Relaxed point defects in ZnCN2 (I-42d)

Each is one defect in a periodic cell, named by the atoms that it adds and removes. Nearby atoms may have rearranged, and its site needn't be the most stable one. Unless it was free, the lattice is the bulk crystal's, which may come from another functional.

One interstitial Cl atom (C26ClN52Zn26, charge +3), loosely relaxed in r2SCAN:
105
Lattice="-8.5155 4.2577 0 -6.3866 -6.3866 -3.377 -2.1289 2.1289 10.1311" pbc="T T T"
N -11.904 -3.235 -2.628
C -12.397 -2.325 -1.777
N -13.726 -2.065 -1.777
C -8.502 -2.147 -1.668
Zn -10.469 -0.03 -1.464
Zn -6.582 -4.184 -1.353
N -11.66 -1.595 -0.86
N -9.534 -2.811 -0.819
N -5.249 -2.777 -0.823
N -7.424 -1.465 -0.844
N -3.181 -1.421 -0.81
N -9.523 1.526 -0.791
C -6.314 2.112 -0.066
C -10.576 -2.173 0.012
C -6.368 -2.096 0.027
Zn -12.806 -0.111 -0.008
Zn -8.436 0.018 0.048
Zn -4.254 0.035 0.032
C -10.654 2.148 0.024
Zn -8.608 4.078 -0.033
Zn -8.56 -4.254 0.124
N -11.289 -3.204 0.84
N -7.018 -3.18 0.843
N -9.98 -1.066 0.812
N -5.724 -1.037 0.85
N -11.317 1.033 0.772
N -6.984 1.137 0.847
N -2.763 1.058 0.836
N -14.315 -1.08 0.904
N -10.029 3.175 0.902
C -6.381 -4.245 1.723
Zn -12.818 -2.164 1.667
Zn -4.25 -2.151 1.659
Zn -8.509 -2.12 1.694
C -10.664 -0.002 1.651
C -6.368 0.033 1.688
C -2.163 -0.006 1.721
Zn -8.536 2.082 1.682
Zn -4.159 2.067 1.747
N -9.588 -3.618 2.501
N -3.234 -0.659 2.518
N -11.746 -0.646 2.458
N -7.462 -0.617 2.494
N -13.838 0.676 2.549
N -9.613 0.664 2.473
N -7.445 -4.886 2.558
N -1.158 0.63 2.634
N -5.331 0.679 2.558
N -7.713 3.544 2.738
Zn -10.735 -2.157 3.24
Zn -6.38 -2.083 3.336
C -12.759 0.012 3.343
C -8.574 0.012 3.311
Zn -10.634 2.15 3.332
C -8.509 -4.234 3.359
C -4.262 -0.009 3.376
Zn -6.431 2.135 3.409
C -8.679 4.216 3.525
N -9.294 -1.077 4.043
N -7.91 -3.134 4.147
N -4.887 -1.073 4.22
N -13.4 -1.043 4.22
N -3.626 1.039 4.238
N -12.065 1.07 4.189
N -7.934 1.051 4.213
N -9.28 3.178 4.352
C -8.683 -2.089 4.878
C -12.75 -2.15 5.028
Zn -14.909 0.049 4.966
Zn -10.615 -0.001 5.009
Zn -6.386 0.038 4.98
C -12.649 2.157 5.013
C -8.572 2.108 5.099
C -4.27 2.113 5.054
Zn -10.663 4.303 5.127
N -7.724 -1.336 5.66
N -9.602 -2.793 5.86
N -11.663 -1.513 5.853
N -9.609 1.454 5.939
N -5.336 1.453 5.894
N -13.714 1.559 5.882
N -7.472 2.746 5.924
N -11.675 2.793 5.911
Zn -12.602 -0.018 6.633
C -10.638 -2.149 6.733
Zn -4.119 0.107 6.695
C -6.387 2.109 6.742
C -5.742 -1.928 6.821
Zn -8.574 0.078 6.815
C -10.645 2.14 6.759
Zn -8.497 4.261 6.758
Cl -7.406 -2.411 6.89
N -9.982 -1.072 7.605
N -7.001 1.008 7.595
N -11.312 1.062 7.623
N -2.746 1.101 7.627
N -9.986 3.193 7.602
N -5.734 3.175 7.555
N -5.444 -0.986 7.651
Zn -8.504 2.127 8.419
Zn -4.274 2.137 8.411
C -10.6 4.27 8.435
C -6.348 0.09 8.529
N -7.425 3.575 9.23
N -9.493 4.936 9.241

One interstitial Cl atom (C26ClN52Zn26, charge +5), loosely relaxed in r2SCAN:
105
Lattice="-8.5155 4.2577 0 -6.3866 -6.3866 -3.377 -2.1289 2.1289 10.1311" pbc="T T T"
N -12.065 -3.265 -2.48
Cl -13.521 -1.219 -2.496
Zn -6.348 -3.813 -1.905
C -8.553 -2.111 -1.724
Zn -10.665 -0.04 -1.721
N -7.304 -5.452 -1.4
C -12.615 -2.453 -1.435
N -9.585 -2.768 -0.865
N -7.436 -1.501 -0.876
N -3.164 -1.496 -0.926
N -9.574 1.434 -0.887
N -5.228 -2.779 -0.842
N -11.691 -1.565 -0.777
Zn -4.372 -0.049 -0.172
C -10.655 2.055 -0.087
C -10.606 -2.131 0.043
C -6.36 -2.131 0.003
Zn -12.734 -0.025 -0.005
Zn -8.499 -0.015 -0.021
C -6.375 2.083 0.007
Zn -8.654 -3.994 0.271
N -2.867 1.015 0.747
N -6.964 -3.237 0.841
N -5.715 -1.079 0.836
N -11.287 1.034 0.8
N -7.029 1.048 0.831
N -10.128 3.174 0.753
N -11.256 -3.216 0.884
N -14.105 -1.126 0.864
N -9.957 -1.069 0.86
C -2.586 -0.196 1.29
Zn -4.256 -2.198 1.651
C -10.615 0.007 1.681
C -6.367 0.004 1.669
Zn -8.518 2.14 1.655
Zn -4.182 2.11 1.684
C -6.337 -4.253 1.764
Zn -8.465 -2.058 1.753
Zn -12.621 -2.184 1.875
N -3.176 -0.642 2.445
N -9.519 -3.618 2.518
N -11.667 -0.627 2.546
N -7.404 -0.63 2.543
N -13.807 0.651 2.538
N -9.545 0.688 2.521
N -5.276 0.654 2.48
N -7.39 -4.916 2.551
N -7.342 3.422 2.714
N -1.223 0.796 3.048
Zn -6.34 -2.119 3.347
C -4.249 0.009 3.317
Zn -10.561 2.185 3.345
C -8.456 -4.253 3.378
Zn -10.595 -2.126 3.366
C -12.739 0.026 3.372
C -8.484 0.016 3.368
Zn -6.268 1.97 3.496
C -8.012 4.025 3.781
N -4.858 -1.038 4.14
N -7.82 -3.165 4.206
N -13.407 -1.029 4.221
N -9.146 -1.048 4.182
N -3.571 1.04 4.211
N -12.074 1.108 4.169
N -7.843 1.03 4.267
N -9.009 3.203 4.327
C -12.769 -2.104 5.035
C -8.519 -2.112 4.97
Zn -10.639 0.025 4.998
Zn -6.298 0.052 4.981
C -12.7 2.168 4.976
Zn -14.892 0.007 5.054
C -8.478 2.081 5.122
C -4.227 2.111 5.093
Zn -10.573 4.263 5.09
N -9.567 -2.732 5.837
N -13.833 1.62 5.779
N -11.723 -1.446 5.854
N -7.439 -1.409 5.929
N -9.595 1.475 5.89
N -5.276 1.457 5.938
N -11.667 2.804 5.853
N -7.422 2.743 5.957
C -6.179 -1.691 6.388
C -10.663 -2.069 6.606
Zn -12.812 0.032 6.706
Zn -4.127 0.026 6.728
Zn -8.507 0.109 6.668
C -10.648 2.135 6.726
C -6.372 2.119 6.769
Zn -8.485 4.239 6.795
N -10.076 -1.053 7.505
N -5.691 -1.032 7.502
N -11.326 1.075 7.565
N -7.015 1.066 7.599
N -2.726 1.086 7.62
N -9.985 3.182 7.571
N -5.725 3.217 7.569
Zn -4.287 2.125 8.328
C -6.341 0.038 8.396
Zn -8.545 2.123 8.415
C -10.616 4.216 8.419
N -7.454 3.614 9.245
N -9.557 4.887 9.302
Zn -2.366 1.982 9.871

One interstitial Cl atom (C26ClN52Zn26, charge +2, atomic moments summing to 0.7 μB), loosely relaxed in r2SCAN:
105
Lattice="-8.5155 4.2577 0 -6.3866 -6.3866 -3.377 -2.1289 2.1289 10.1311" pbc="T T T"
N -11.914 -3.224 -2.607
N -7.844 -3.211 -2.515
C -12.4 -2.287 -1.771
N -13.732 -2.007 -1.754
C -8.493 -2.149 -1.664
Zn -10.464 -0.017 -1.459
Zn -6.533 -4.226 -1.383
N -9.53 -2.81 -0.813
N -5.251 -2.793 -0.818
N -11.652 -1.588 -0.842
N -7.415 -1.477 -0.839
N -3.173 -1.426 -0.798
N -9.493 1.541 -0.769
C -6.312 2.127 -0.06
C -10.574 -2.173 0.014
C -6.358 -2.107 0.025
Zn -12.797 -0.112 -0.01
Zn -8.43 0.011 0.04
Zn -4.251 0.026 0.018
C -10.639 2.158 0.026
Zn -8.578 4.122 -0.014
Zn -8.552 -4.255 0.114
N -11.29 -3.21 0.841
N -7.02 -3.181 0.847
N -9.973 -1.067 0.814
N -5.717 -1.038 0.849
N -11.309 1.042 0.777
N -6.984 1.139 0.842
N -2.772 1.062 0.837
N -14.317 -1.085 0.907
N -10.018 3.193 0.9
C -10.662 0.005 1.642
C -6.385 -4.248 1.72
Zn -12.824 -2.168 1.659
Zn -4.249 -2.153 1.656
Zn -8.509 -2.125 1.698
C -6.367 0.034 1.684
C -2.166 -0.002 1.72
Zn -8.534 2.089 1.669
Zn -4.164 2.074 1.743
N -11.75 -0.642 2.441
N -9.593 -3.63 2.499
N -3.237 -0.655 2.515
N -7.465 -0.612 2.488
N -13.843 0.673 2.546
N -9.613 0.672 2.459
N -7.449 -4.886 2.559
N -1.168 0.631 2.638
N -5.331 0.676 2.555
N -7.724 3.546 2.727
Zn -10.761 -2.171 3.213
Zn -6.384 -2.084 3.343
C -12.758 0.01 3.336
C -8.586 0.018 3.3
Zn -10.637 2.153 3.326
C -8.514 -4.239 3.362
C -4.265 -0.012 3.38
Zn -6.436 2.137 3.401
C -8.687 4.211 3.525
N -9.33 -1.077 4.001
N -7.923 -3.13 4.141
N -4.893 -1.077 4.22
N -13.402 -1.05 4.203
N -3.623 1.037 4.233
N -12.062 1.07 4.166
N -7.939 1.056 4.2
N -9.29 3.178 4.354
C -8.716 -2.078 4.856
C -12.751 -2.144 5.024
Zn -10.628 0 5.003
Zn -6.392 0.023 4.987
Zn -14.885 0.075 4.978
C -12.666 2.138 5.021
C -8.579 2.103 5.092
C -4.27 2.1 5.052
Zn -10.679 4.298 5.143
N -7.797 -1.282 5.598
N -9.614 -2.789 5.857
N -11.669 -1.506 5.858
N -5.335 1.443 5.891
N -13.659 1.508 5.891
N -9.615 1.452 5.94
N -7.475 2.736 5.919
N -11.677 2.788 5.92
Zn -12.601 -0.007 6.648
C -10.641 -2.147 6.735
Zn -4.155 0.073 6.728
C -6.39 2.094 6.741
Cl -7.349 -2.33 6.819
Zn -8.583 0.084 6.826
C -10.645 2.138 6.77
Zn -8.5 4.26 6.756
C -5.776 -1.977 6.865
N -6.994 0.99 7.589
N -11.3 1.06 7.644
N -2.753 1.093 7.624
N -9.977 3.195 7.612
N -5.734 3.167 7.557
N -5.426 -1.008 7.758
Zn -8.489 2.12 8.423
Zn -4.273 2.132 8.419
C -10.596 4.281 8.447
C -6.303 0.03 8.504
N -7.423 3.588 9.234
N -9.484 4.957 9.245

One interstitial Cl atom (C26ClN52Zn26, charge +4, atomic moments summing to 0.8 μB), loosely relaxed in r2SCAN:
105
Lattice="-8.5155 4.2577 0 -6.3866 -6.3866 -3.377 -2.1289 2.1289 10.1311" pbc="T T T"
N -11.893 -3.259 -2.611
C -12.346 -2.349 -1.767
N -13.697 -2.092 -1.699
C -8.505 -2.144 -1.671
Zn -10.457 -0.014 -1.471
Zn -6.602 -4.157 -1.357
N -11.651 -1.583 -0.874
N -9.534 -2.807 -0.817
N -5.249 -2.779 -0.824
N -7.422 -1.469 -0.847
N -3.178 -1.422 -0.811
N -9.517 1.53 -0.782
C -6.309 2.104 -0.062
C -10.561 -2.164 0.015
C -6.366 -2.095 0.028
Zn -12.802 -0.094 0.007
Zn -8.428 0.002 0.039
Zn -4.258 0.034 0.031
C -10.654 2.148 0.021
Zn -8.564 -4.253 0.132
N -11.289 -3.197 0.838
N -7.017 -3.185 0.84
N -9.975 -1.063 0.81
N -11.312 1.036 0.774
N -2.762 1.053 0.83
N -14.315 -1.089 0.886
N -5.725 -1.039 0.851
N -6.979 1.134 0.852
N -10.017 3.179 0.909
Zn -8.539 2.054 1.635
C -6.384 -4.247 1.724
Zn -12.816 -2.157 1.678
Zn -8.505 -2.121 1.699
Zn -4.25 -2.146 1.661
C -10.66 -0.001 1.653
C -6.365 0.026 1.693
C -2.163 -0.003 1.722
Zn -4.143 2.053 1.762
N -9.588 -3.614 2.505
N -3.229 -0.658 2.519
N -11.744 -0.643 2.458
N -7.461 -0.62 2.497
N -13.837 0.672 2.539
N -9.61 0.665 2.473
N -7.447 -4.889 2.557
N -1.151 0.636 2.618
N -5.327 0.671 2.558
N -7.674 3.567 2.749
Zn -10.735 -2.152 3.242
Zn -6.376 -2.086 3.337
C -12.76 0.011 3.343
C -8.571 0.012 3.311
Zn -10.641 2.14 3.33
C -8.509 -4.233 3.36
C -4.261 -0.014 3.378
Zn -6.41 2.107 3.439
C -8.708 4.222 3.517
N -9.29 -1.071 4.046
N -7.909 -3.134 4.15
N -4.885 -1.077 4.222
N -13.407 -1.041 4.216
N -3.627 1.04 4.239
N -12.069 1.068 4.19
N -7.934 1.053 4.209
N -9.29 3.177 4.332
C -8.688 -2.089 4.876
C -12.759 -2.147 5.025
Zn -14.906 0.048 4.96
Zn -10.616 0.002 5.009
Zn -6.388 0.027 4.991
C -12.646 2.157 5.014
C -8.577 2.111 5.094
C -4.27 2.115 5.058
Zn -10.667 4.3 5.129
N -7.733 -1.342 5.674
N -9.619 -2.785 5.844
N -11.674 -1.511 5.852
N -9.611 1.459 5.938
N -5.339 1.456 5.893
N -13.71 1.554 5.887
N -11.676 2.799 5.915
N -7.479 2.75 5.913
Zn -12.592 -0.015 6.627
C -10.649 -2.144 6.729
Zn -4.12 0.109 6.696
C -6.395 2.112 6.737
C -5.734 -1.942 6.83
Zn -8.578 0.083 6.814
C -10.644 2.146 6.758
Zn -8.5 4.258 6.756
Cl -7.417 -2.428 6.895
N -5.748 3.182 7.546
N -9.991 -1.067 7.598
N -5.452 -0.99 7.649
N -7 1.008 7.592
N -11.309 1.067 7.625
N -2.747 1.106 7.64
N -9.986 3.201 7.611
Zn -8.504 2.122 8.415
Zn -4.306 2.142 8.39
C -10.602 4.272 8.44
C -6.35 0.09 8.528
N -7.433 3.574 9.226
N -9.489 4.949 9.274
Zn -2.287 1.97 10.01
